Relaxed structures from a DFT study of randomly placed interstitial O atoms in Al3Ti (I4/mmm); D022 structure, 3.1 per 100 lattice sites

They can include metastable forms, forms that only their symmetry keeps from distorting, and reference structures, such as a clean host or a free molecule. Many lattices were held, and may come from another functional. Learned potentials proposed many of the starting structures, and made any amorphous part.

A periodic cell (144 Al, 6 O and 48 Ti atoms), relaxed in PBEsol with the lattice free:
198
Lattice="-7.6964 7.6282 -8.6179 3.8497 11.4458 8.6194 11.5388 3.8138 -8.6129" pbc="T T T"
Al 3.794 11.46 -13.069
Ti 5.759 13.335 -13.051
Ti 1.92 9.575 -12.917
Ti 5.772 9.636 -12.921
Al -0.012 11.406 -12.948
Ti 5.741 17.095 -12.92
O 3.869 13.368 -12.288
Al 1.928 7.647 -10.776
Al 5.763 7.655 -10.778
Al 0.003 9.531 -10.782
Al 3.844 9.587 -10.771
Al 3.846 17.136 -10.783
Al 5.768 19.069 -10.762
Al 7.703 9.52 -10.738
Al 1.875 11.431 -10.724
Al 5.823 11.429 -10.71
Al 0.025 13.375 -10.749
Al 5.852 15.283 -10.692
Al 7.711 13.331 -10.55
Al 3.819 13.357 -10.452
Al 5.792 5.717 -8.679
Al 9.559 5.693 -8.684
Al -1.87 9.543 -8.678
Al 5.822 17.182 -8.68
Ti 0.001 7.636 -8.645
Ti 3.845 7.636 -8.621
Ti 7.704 7.636 -8.639
Ti -3.842 7.682 -8.623
Al 1.92 9.544 -8.622
Al 5.776 9.536 -8.605
Al 9.59 9.553 -8.618
Ti 3.851 11.44 -8.611
Ti 7.707 11.441 -8.562
Ti -3.74 11.473 -8.596
Ti -0.007 11.476 -8.6
Ti 0.097 15.288 -8.577
Ti 3.885 15.276 -8.595
Al 1.973 17.185 -8.592
Ti 3.887 19.063 -8.606
Ti 7.71 19.199 -8.625
Al 5.791 13.332 -8.509
Al 9.653 13.317 -8.534
Al 1.919 13.352 -8.536
Ti 7.727 15.174 -8.549
O 7.716 17.2 -7.999
Al 3.838 5.712 -6.748
Al 11.452 5.688 -6.593
Al -3.791 9.53 -6.644
Al 5.794 3.771 -6.53
Al 9.58 3.807 -6.49
Al 0.003 5.699 -6.51
Al 7.664 5.715 -6.503
Al -3.838 5.778 -6.468
Al -1.87 7.613 -6.512
Al 1.879 7.644 -6.53
Al 9.596 7.621 -6.478
Al -5.817 7.656 -6.538
Al 5.805 7.654 -6.524
Al 3.842 9.509 -6.467
Al 7.693 9.55 -6.458
Al 0.005 9.554 -6.48
Al -1.86 11.51 -6.493
Al 1.945 19.081 -6.453
Al 7.685 20.983 -6.494
Al 11.47 9.567 -6.44
Al 1.945 11.427 -6.447
Al 5.763 11.426 -6.431
Al 9.601 11.443 -6.422
Al -3.846 13.327 -6.361
Al 3.848 13.34 -6.42
Al 7.696 13.343 -6.397
Al 0.082 13.352 -6.386
Al 5.756 15.222 -6.383
Al 9.647 15.207 -6.39
Al 1.953 15.283 -6.422
Al 0.055 17.199 -6.408
Al 3.884 17.179 -6.447
Al 5.756 19.123 -6.413
Al 9.648 19.154 -6.42
Al -5.836 11.452 -6.248
Al -1.896 15.268 -6.172
Al 7.712 17.162 -6.16
O 3.855 5.711 -4.883
O -3.794 9.539 -4.694
Al -0.044 3.787 -4.383
Ti 1.824 5.704 -4.364
Al 11.45 7.617 -4.38
Al 3.855 3.81 -4.28
Al -3.862 3.853 -4.328
Ti -1.914 5.737 -4.331
Ti 5.877 5.718 -4.344
Ti 9.496 5.715 -4.316
Al 0.01 7.617 -4.335
Al 3.829 7.609 -4.251
Al 7.687 7.666 -4.339
Ti -1.8 9.538 -4.302
Ti 1.925 9.505 -4.316
Ti 5.746 9.51 -4.322
Ti 9.6 9.522 -4.286
Al 3.843 11.417 -4.289
Al 7.68 11.425 -4.279
Al 11.535 11.411 -4.29
Al 0.053 11.458 -4.29
Ti -1.887 13.347 -4.307
Ti 1.96 13.348 -4.28
Ti 5.758 13.324 -4.277
Ti 9.622 13.311 -4.275
Al 0.057 15.275 -4.254
Al 3.862 15.263 -4.281
Al 11.522 15.25 -4.303
Ti 1.95 17.191 -4.29
Ti 5.781 17.182 -4.305
Ti 9.619 17.184 -4.308
Al 3.86 19.093 -4.305
Al 7.706 19.146 -4.273
Al -3.797 7.602 -4.165
Al -3.796 11.479 -4.177
Al 7.698 15.215 -4.24
Al 1.918 3.822 -2.329
Al 5.75 7.612 -2.281
Al -0.021 1.913 -2.211
Al 3.849 1.91 -2.16
Al -1.952 3.805 -2.196
Al 5.785 3.82 -2.2
Al -0.026 5.692 -2.176
Al 1.909 7.614 -2.194
Al 5.752 11.441 -2.165
Al 11.533 13.334 -2.153
Al -3.822 13.392 -2.229
Al 0.026 13.356 -2.166
Al 9.613 15.237 -2.152
Al -1.914 15.28 -2.154
Al 13.441 15.257 -2.18
Al 0.011 17.184 -2.151
Al 3.847 17.177 -2.163
Al 7.696 17.173 -2.158
Al 11.518 17.166 -2.185
Al 1.931 19.08 -2.163
Al -1.898 7.638 -2.142
Al 9.583 7.669 -2.098
Al 0.025 9.536 -2.135
Al 3.835 9.524 -2.119
Al 7.67 9.527 -2.135
Al -1.907 11.436 -2.128
Al 1.93 11.441 -2.135
Al 9.619 11.418 -2.136
Al 3.84 13.345 -2.139
Al 7.691 13.318 -2.132
Al 5.77 15.244 -2.148
Al 1.936 15.266 -2.137
Al 3.844 5.71 -2.029
Al 1.894 1.942 -0.194
Ti -0.142 3.803 -0.05
Al 1.871 5.67 -0.114
Al 5.814 5.767 -0.107
Al 5.75 9.512 -0.087
Al -1.935 13.367 -0.094
Al 5.739 17.158 -0.063
Ti 0.013 7.593 0.008
Ti 3.732 7.578 0.028
Al 1.89 9.532 0.024
Ti -0.03 11.444 0.014
Ti 3.829 11.409 0.012
Ti 7.688 11.394 0.01
Al 1.897 13.347 0.006
Al 5.756 13.318 -0.008
Al 9.616 13.322 -0.007
Al 13.448 13.377 -0.021
Ti 3.824 15.245 -0.016
Ti 7.691 15.235 -0.002
Ti 11.527 15.238 -0.025
Ti -0.03 15.27 0
Al -1.901 17.229 -0.028
Al 1.916 17.175 -0.011
O 1.89 3.818 0.531
O 5.761 7.624 0.6
Al 5.755 11.422 2.145
Al 3.814 13.33 2.132
Al 7.69 13.335 2.137
Al 11.54 13.346 2.144
Al -0.036 13.364 2.148
Al 5.726 15.209 2.081
Al 1.892 15.265 2.129
Al 1.921 7.589 2.17
Al 0.012 9.505 2.188
Al 3.788 9.552 2.201
Al 1.884 11.448 2.162
Al 3.812 7.623 4.327
Ti 1.899 9.532 4.317
Ti 5.769 9.547 4.301
Al 3.827 11.447 4.282
Al 7.701 11.459 4.298
Ti 1.891 13.356 4.286
Ti 5.77 13.366 4.263
Ti 9.611 13.366 4.293
Al 3.838 9.561 6.439
Al 5.768 11.444 6.402
Ti 3.836 11.465 8.565

A periodic cell (144 Al, 6 O and 48 Ti atoms), relaxed in PBEsol with the lattice free:
198
Lattice="13.3628 -1.9262 -4.3093 -1.9052 5.7679 -12.9118 5.7259 13.4751 4.3099" pbc="T T T"
Al 7.721 5.694 -15.13
Al 9.523 3.739 -15.027
Al 9.493 7.739 -14.998
Al 11.406 5.699 -14.839
O 5.806 7.672 -13.502
O 13.407 7.746 -13.442
Al 7.652 3.807 -12.91
Al 11.43 3.768 -12.874
Ti 5.737 5.667 -12.914
Ti 1.927 5.774 -12.929
Ti 9.544 5.771 -12.921
Ti 9.537 9.619 -12.901
Ti 5.738 9.697 -12.909
Ti 13.356 9.736 -12.863
Al 7.649 11.564 -12.901
Al 11.415 11.579 -12.858
Al 15.293 11.623 -12.914
Ti 13.342 13.49 -12.896
Al 15.265 15.369 -12.905
Al 3.844 7.68 -12.82
Al 7.646 7.694 -12.783
Al 11.456 7.714 -12.772
Al 0.025 9.583 -10.979
Al 11.443 1.893 -10.76
Al 5.734 3.818 -10.76
Al 9.534 3.823 -10.761
Al 11.447 5.748 -10.769
Al 3.846 5.75 -10.768
Al 7.631 5.764 -10.761
Al 1.92 7.625 -10.792
Al 3.807 9.606 -10.766
Al 7.63 9.615 -10.75
Al 1.958 11.613 -10.805
Al 5.724 11.55 -10.753
Al 13.331 11.614 -10.769
Al 3.855 13.497 -10.755
Al 7.643 13.46 -10.752
Al 15.259 13.485 -10.76
Al 5.76 15.396 -10.751
Al 9.533 15.394 -10.759
Al 13.332 15.374 -10.758
Al 11.459 17.32 -10.765
Al 0.023 5.71 -10.748
Al 9.552 7.699 -10.696
Al 11.479 9.631 -10.731
Al 9.539 11.535 -10.746
Al 11.418 13.482 -10.745
Al 5.722 7.691 -10.633
Al 13.335 7.653 -10.64
O 15.367 9.617 -9.198
Al 9.533 1.898 -8.619
Ti 0.014 3.826 -8.607
Ti 3.835 3.839 -8.613
Ti 7.645 3.832 -8.615
Ti 11.429 3.812 -8.621
Al 1.919 5.724 -8.614
Al 13.306 5.716 -8.603
Al 5.742 5.752 -8.597
Al 9.553 5.766 -8.607
Ti -0.011 7.589 -8.634
Ti 3.794 7.668 -8.619
Ti 7.647 7.69 -8.594
Ti 11.475 7.713 -8.586
Al 5.722 9.608 -8.615
Al 9.552 9.625 -8.582
Ti 3.796 11.547 -8.612
Ti 7.624 11.535 -8.6
Ti 11.477 11.531 -8.595
Ti 15.23 11.681 -8.594
Al 5.734 13.473 -8.613
Al 9.543 13.455 -8.598
Al 13.314 13.499 -8.587
Ti 15.257 15.348 -8.596
Ti 3.843 15.429 -8.617
Ti 7.647 15.378 -8.61
Ti 11.437 15.4 -8.604
Al 5.772 17.299 -8.611
Al 9.53 17.293 -8.611
Ti 3.831 19.136 -8.615
Al 1.905 9.589 -8.54
Al 13.416 9.624 -8.449
Al 1.906 11.592 -6.72
Al 3.879 9.523 -6.578
Al 3.836 1.926 -6.459
Al 7.64 1.909 -6.466
Al 11.448 1.898 -6.469
Al 1.913 3.825 -6.463
Al 5.747 3.835 -6.464
Al 9.552 3.832 -6.474
Al 13.312 3.816 -6.5
Al -0.01 5.734 -6.464
Al 3.825 5.732 -6.479
Al 7.66 5.761 -6.469
Al 11.441 5.778 -6.463
Al 1.887 7.674 -6.479
Al 5.762 7.657 -6.473
Al 9.537 7.705 -6.46
Al 13.35 7.713 -6.463
Al 7.628 9.63 -6.455
Al 9.535 11.546 -6.451
Al 17.156 11.523 -6.468
Al 5.702 11.554 -6.45
Al 7.636 13.465 -6.455
Al 3.853 13.577 -6.531
Al 5.766 15.411 -6.46
Al 9.546 15.383 -6.457
Al 7.666 17.307 -6.46
Al 11.432 9.629 -6.418
Al 13.333 11.567 -6.425
Al 11.438 13.469 -6.444
Al 15.256 13.471 -6.434
Al 13.352 15.385 -6.445
Al 3.836 17.302 -6.448
Al 15.195 9.672 -6.235
O 15.263 5.75 -4.803
Al 11.455 -0.022 -4.453
Al 7.661 3.862 -4.356
Al 3.853 7.574 -4.427
Al 3.858 11.807 -4.403
Al 7.652 -0.054 -4.349
Ti 1.921 1.922 -4.334
Ti 5.747 1.912 -4.303
Ti 9.574 1.898 -4.306
Ti 13.367 2.034 -4.304
Al -0.011 3.833 -4.347
Al 3.837 3.832 -4.326
Al 11.408 3.851 -4.316
Ti 1.9 5.738 -4.297
Ti 5.757 5.748 -4.329
Ti 9.552 5.789 -4.318
Ti 13.246 5.778 -4.304
Al 7.638 7.696 -4.313
Al 11.409 7.728 -4.293
Ti 1.903 9.505 -4.253
Ti 5.704 9.613 -4.319
Ti 9.517 9.638 -4.297
Ti 13.327 9.611 -4.25
Al 7.613 11.552 -4.302
Al 11.432 11.551 -4.287
Ti 5.754 13.516 -4.306
Ti 9.538 13.469 -4.302
Ti 13.346 13.467 -4.294
Ti 17.168 13.451 -4.325
Al 3.834 15.415 -4.29
Al 7.66 15.401 -4.308
Al 11.452 15.39 -4.3
Al 15.295 3.882 -4.231
Al 15.246 11.542 -4.235
Al 15.245 7.695 -4.134
O 13.275 -0.009 -3.775
O 3.756 10.189 -3.668
Al 7.674 1.899 -2.43
Al 1.953 7.649 -2.375
Al 0.012 1.914 -2.311
Al 5.716 -0.048 -2.196
Al 3.861 1.916 -2.184
Al 1.905 3.844 -2.166
Al 5.746 3.857 -2.199
Al 9.564 3.909 -2.191
Al 13.313 3.905 -2.178
Al 3.864 5.708 -2.197
Al 7.639 5.772 -2.172
Al 5.718 7.688 -2.182
Al 9.521 7.718 -2.151
Al 17.183 7.71 -2.15
Al 7.607 9.625 -2.157
Al 17.197 11.54 -2.155
Al 11.448 13.462 -2.153
Al 15.25 13.456 -2.177
Al 5.727 15.382 -2.155
Al 11.422 5.814 -2.14
Al 13.34 7.705 -2.129
Al 11.43 9.629 -2.148
Al 15.258 9.639 -2.102
Al 9.529 11.546 -2.15
Al 13.343 11.534 -2.144
Al 5.805 11.63 -2.09
Al 7.669 13.505 -2.146
Al 15.256 5.794 -1.995
Al 3.872 9.676 -1.938
Al 1.902 1.897 -0.17
Ti 3.818 3.837 0.001
Al 5.734 5.774 -0.015
Ti 3.93 7.725 -0.011
Ti 7.628 7.689 -0.005
Ti 11.434 7.712 0.008
Al 9.535 9.622 -0.004
Al 13.345 9.631 0.019
Al 5.793 9.659 0.038
Ti 3.815 11.536 0.013
Ti 11.441 11.533 -0.006
Ti 15.299 11.529 -0.004
Ti 7.666 11.571 0.011
Al 5.738 13.472 -0.02
Al 9.562 13.475 -0.01
Al 5.748 11.537 2.147
Al 9.546 11.545 2.147
Al 7.643 13.47 2.137

A periodic cell (144 Al, 6 O and 48 Ti atoms), relaxed in PBEsol with the lattice free:
198
Lattice="-1.9126 -13.4632 -4.302 13.3833 -1.9216 -4.3049 5.7323 -5.7692 12.9061" pbc="T T T"
Al 11.45 -13.5 -6.497
Al 11.419 -9.536 -6.464
Al 9.535 -15.407 -6.443
Al 7.649 -13.454 -6.437
Al 9.555 -11.534 -6.431
Al 7.656 -15.393 -4.296
Al 11.441 -15.422 -4.296
Ti 13.376 -13.584 -4.296
Ti 1.934 -13.515 -4.266
Ti 5.757 -13.473 -4.291
Ti 9.581 -13.462 -4.303
Al 3.855 -11.579 -4.261
Al 7.663 -11.542 -4.284
Ti 5.739 -9.613 -4.274
Ti 9.573 -9.623 -4.293
Al 7.635 -7.698 -4.282
Al 11.44 -7.681 -4.284
Ti 9.531 -5.796 -4.284
Ti 13.377 -5.8 -4.281
Ti 13.352 -1.987 -4.293
Al 11.463 -11.546 -4.178
Al 11.442 -3.91 -4.245
Al -0.004 -9.582 -2.34
Al 11.47 -17.325 -2.154
Al 5.752 -15.396 -2.151
Al 9.562 -15.391 -2.155
Al 7.651 -13.463 -2.153
Al 1.923 -11.584 -2.188
Al 13.383 -7.681 -2.152
Al 1.963 -7.618 -2.155
Al 13.377 -15.407 -2.139
Al -0.005 -13.511 -2.135
Al 3.843 -13.485 -2.145
Al 11.479 -13.462 -2.145
Al 5.739 -11.541 -2.145
Al 9.539 -11.527 -2.123
Al 3.826 -9.623 -2.136
Al 7.635 -9.614 -2.146
Al 11.48 -9.621 -2.148
Al 5.733 -7.695 -2.142
Al 9.548 -7.703 -2.146
Al 7.639 -5.782 -2.145
Al 11.453 -5.792 -2.134
Al 3.859 -5.748 -2.116
Al 9.551 -3.87 -2.134
Al 13.362 -3.872 -2.141
Al 5.758 -3.826 -2.133
Al 7.681 -1.927 -2.134
Al 13.385 -11.543 -1.988
O -0.011 -9.656 -0.459
Al 9.576 -17.356 -0.044
Al 13.391 -17.293 -0.007
Ti 3.829 -15.399 -0.031
Ti 7.652 -15.39 -0.022
Ti 11.479 -15.386 0.002
Al 1.931 -13.498 -0.005
Al 5.738 -13.455 -0.036
Al 13.385 -13.468 0.035
Al 9.559 -13.424 -0.03
Ti 3.8 -11.543 -0.001
Ti 7.635 -11.523 -0.005
Ti 11.472 -11.52 0.013
Ti 15.292 -11.542 0.012
Al 5.716 -9.619 -0.009
Al 9.554 -9.611 0.002
Al 13.384 -9.607 0.021
Ti 3.8 -7.704 -0.004
Ti 7.641 -7.704 -0.006
Ti 11.472 -7.7 -0.008
Ti 0 -7.608 -0.034
Al 1.937 -5.751 0.017
Al 5.741 -5.779 0
Al 9.556 -5.786 0
Al 13.376 -5.774 -0.007
Ti 3.841 -3.851 0.027
Ti 7.663 -3.858 0.004
Ti 11.46 -3.863 0.003
Ti 15.288 -3.846 -0.005
Al 1.904 -1.957 0.046
Al 5.769 -1.941 0.039
Al 1.91 -9.63 0.116
Al 9.573 -15.394 1.856
Al 5.748 -15.391 1.986
Al 7.613 -17.367 2.129
Al 11.516 -17.346 2.103
Al 1.903 -15.379 2.11
Al 3.845 -13.471 2.139
Al 7.614 -13.446 2.131
Al 11.501 -13.409 2.111
Al 5.733 -11.525 2.14
Al 9.553 -11.544 2.143
Al 7.643 -9.612 2.135
Al 11.47 -9.612 2.146
Al 15.303 -9.605 2.135
Al 1.895 -7.7 2.141
Al 5.724 -7.699 2.124
Al 9.56 -7.7 2.134
Al 13.385 -7.687 2.111
Al 3.822 -5.774 2.135
Al 7.647 -5.785 2.132
Al 11.475 -5.782 2.138
Al 15.309 -5.769 2.134
Al 5.746 -3.86 2.139
Al 9.569 -3.859 2.142
Al 13.383 -19.198 2.187
Al 15.292 -17.305 2.163
Al 13.349 -15.384 2.171
Al 15.248 -13.446 2.154
Al 1.9 -11.556 2.156
Al 13.379 -11.513 2.151
Al 3.83 -9.622 2.165
Al 1.911 -3.852 2.154
Al 3.839 -1.939 2.154
O 9.679 -15.416 3.681
Al 3.854 -15.374 4.167
Al 7.613 -7.7 4.237
Al 15.331 -7.689 4.176
Al 7.653 -3.865 4.248
Al 11.506 -19.214 4.311
Ti 5.711 -17.484 4.297
Ti 9.503 -17.435 4.327
Ti 13.359 -17.279 4.318
Ti 17.109 -17.289 4.323
Ti 1.952 -17.204 4.299
Al 7.657 -15.425 4.303
Al 15.253 -15.354 4.314
Ti 1.932 -13.48 4.31
Ti 13.334 -13.471 4.307
Ti 5.77 -13.395 4.329
Ti 9.53 -13.395 4.315
Ti 17.124 -13.387 4.306
Al 3.808 -11.537 4.291
Al 7.649 -11.486 4.287
Al 11.479 -11.518 4.303
Al 15.233 -11.547 4.302
Ti 17.189 -9.728 4.292
Ti 5.706 -9.617 4.28
Ti 9.575 -9.606 4.299
Ti 13.423 -9.602 4.288
Al 3.808 -7.698 4.255
Al 11.532 -7.688 4.251
Ti 1.902 -5.771 4.271
Ti 5.722 -5.77 4.258
Ti 9.562 -5.789 4.288
Ti 13.446 -5.784 4.28
Al 3.817 -3.844 4.252
Al 15.259 -19.225 4.35
Al 11.454 -15.398 4.415
O 5.686 -15.468 4.809
O 17.192 -7.694 4.898
Al 9.583 -7.69 6.168
Al 3.816 -5.768 6.292
Al 5.727 -11.488 6.421
Al 3.786 -9.627 6.434
Al 7.616 -9.615 6.402
Al 11.54 -9.615 6.407
Al 5.704 -7.709 6.414
Al 13.415 -7.679 6.426
Al 7.606 -5.787 6.356
Al 11.518 -5.736 6.404
Al 5.732 -3.845 6.422
Al 9.576 -19.268 6.483
Al 7.653 -17.343 6.546
Al 11.462 -17.306 6.469
Al 13.379 -15.384 6.497
Al 11.443 -13.47 6.46
Al 3.769 -13.385 6.482
Al 7.708 -13.388 6.463
Al 15.252 -13.446 6.469
Al 13.354 -11.564 6.46
Al 9.588 -11.465 6.463
Al 17.165 -11.538 6.476
Al 15.243 -9.67 6.496
Al 3.819 -17.314 6.573
Al 9.548 -15.398 6.582
Al 5.728 -15.342 6.683
Al 17.184 -7.735 6.739
O 9.555 -7.699 8.011
Al 5.646 -5.795 8.445
Al 5.723 -17.469 8.623
Ti 7.734 -15.404 8.638
O 5.738 -14.878 8.63
Al 9.57 -13.424 8.633
Al 5.746 -13.08 8.609
Ti 11.46 -11.505 8.608
Ti 7.727 -11.423 8.607
Al 5.715 -9.645 8.602
Al 13.397 -9.641 8.618
Ti 7.505 -7.687 8.613
Ti 11.595 -7.676 8.611
Ti 15.272 -7.706 8.605
Al 9.59 -9.547 8.73
Al 9.545 -5.868 8.759
Al 5.733 -11.476 10.783
Al 7.675 -9.602 10.776
Al 5.725 -7.767 10.821
Al 7.607 -5.828 10.771
Al 9.57 -7.7 10.92
